Relaxed point defects in Nb7C6 (C2/m)

Each is one defect in a periodic cell, named by the atoms that it adds and removes. Nearby atoms may have rearranged, and its site needn't be the most stable one. Unless it was free, the lattice is the bulk crystal's, which may come from another functional.

O in place of one C atom (C53Nb63O), relaxed in r2SCAN:
117
Lattice="0 9.495 0 8.229 -4.7475 0.0107 1.8058 -18.9899 -18.0872" pbc="T T T"
C 4.55 -20.554 -18.082
C 4.55 -17.422 -18.079
Nb 6.331 -17.308 -16.77
Nb 3.589 -15.916 -16.775
Nb 9.075 -15.915 -16.77
Nb 3.589 -12.559 -16.777
Nb 9.075 -12.563 -16.769
Nb 6.331 -11.167 -16.775
Nb 9.233 -18.987 -16.715
Nb 6.489 -14.236 -16.71
Nb 3.744 -9.493 -16.715
C 8.213 -17.401 -15.499
C 5.471 -15.819 -15.499
C 2.728 -14.24 -15.509
C 8.214 -14.238 -15.497
C 5.472 -12.657 -15.501
C 2.728 -11.072 -15.497
C 8.213 -11.075 -15.499
C 5.469 -9.493 -15.498
C 2.724 -7.906 -15.506
Nb 4.456 -14.246 -14.299
Nb 1.715 -9.485 -14.278
Nb 7.197 -9.485 -14.3
Nb 7.347 -15.917 -14.218
Nb 1.854 -12.56 -14.239
Nb 7.35 -12.568 -14.226
Nb 4.608 -11.177 -14.213
Nb 4.595 -7.822 -14.21
Nb 1.858 -6.412 -14.222
C 9.131 -15.82 -12.918
C 3.655 -12.67 -12.925
C 9.135 -12.657 -12.917
C 6.396 -11.067 -12.921
C 6.403 -7.918 -12.921
C 3.647 -6.307 -12.924
Nb 2.746 -7.935 -11.668
Nb 2.885 -4.697 -11.661
Nb 8.332 -14.237 -11.594
Nb 5.425 -12.564 -11.573
Nb 8.105 -11.183 -11.641
Nb 2.682 -11.148 -11.601
Nb 5.56 -9.485 -11.607
Nb 8.179 -7.841 -11.581
Nb 5.413 -6.423 -11.585
C 7.351 -9.512 -10.351
O 1.836 -6.36 -10.405
C 7.3 -6.319 -10.355
C 4.575 -4.755 -10.352
C 1.811 -3.213 -10.354
C 7.307 -12.673 -10.345
C 4.56 -11.069 -10.334
C 1.832 -9.485 -10.346
C 4.547 -7.915 -10.338
Nb 6.376 -7.927 -9.06
Nb 3.631 -3.187 -9.052
Nb 0.922 -1.573 -9.069
Nb 9.092 -12.73 -8.984
Nb 6.417 -11.069 -9.044
Nb 3.646 -9.492 -9.027
Nb 3.733 -6.328 -8.984
Nb 6.383 -4.729 -9.049
Nb 9.071 -9.383 -8.884
C 8.233 -11.064 -7.733
C 5.455 -9.498 -7.723
C 2.738 -7.924 -7.741
C 8.223 -7.92 -7.716
C 5.477 -6.317 -7.734
C 2.715 -4.754 -7.736
C 8.207 -4.741 -7.727
C 5.483 -3.178 -7.729
C 2.744 -1.566 -7.731
Nb 7.175 -9.508 -6.458
Nb 4.616 -7.82 -6.475
Nb 1.873 -6.423 -6.519
Nb 7.36 -6.423 -6.52
Nb 4.437 -4.744 -6.47
Nb 1.894 -3.056 -6.479
Nb 7.365 -3.056 -6.474
Nb 4.621 -1.683 -6.492
Nb 1.714 0.004 -6.471
C 3.641 -6.32 -5.15
C 0.9 -1.569 -5.156
C 0.901 1.577 -5.155
C 6.384 -7.917 -5.147
C 3.643 -3.167 -5.147
C 6.38 -1.57 -5.141
Nb 8.174 -7.811 -3.851
Nb 2.69 1.677 -3.86
Nb 5.433 -6.423 -3.847
Nb 2.844 -4.749 -3.787
Nb 8.33 -4.746 -3.777
Nb 5.436 -3.073 -3.847
Nb 2.692 -1.678 -3.846
Nb 8.178 -1.679 -3.846
Nb 5.588 -0.001 -3.773
C 7.31 -6.327 -2.573
C 4.566 -4.745 -2.569
C 1.822 -3.163 -2.578
C 7.311 -3.162 -2.57
C 4.567 -1.581 -2.574
C 1.825 0.002 -2.576
C 7.312 0.003 -2.568
C 4.567 1.585 -2.573
C 1.824 3.165 -2.581
Nb 6.293 -4.745 -1.352
Nb 3.55 0.003 -1.357
Nb 0.805 4.753 -1.364
Nb 3.706 -3.07 -1.302
Nb 0.962 -1.671 -1.304
Nb 6.45 -1.676 -1.298
Nb 0.963 1.677 -1.305
Nb 6.449 1.683 -1.297
Nb 3.705 3.072 -1.303
C 0.004 3.184 0.001
C 5.485 3.184 0.008
C 0.002 6.318 0
C 5.487 6.318 0.007
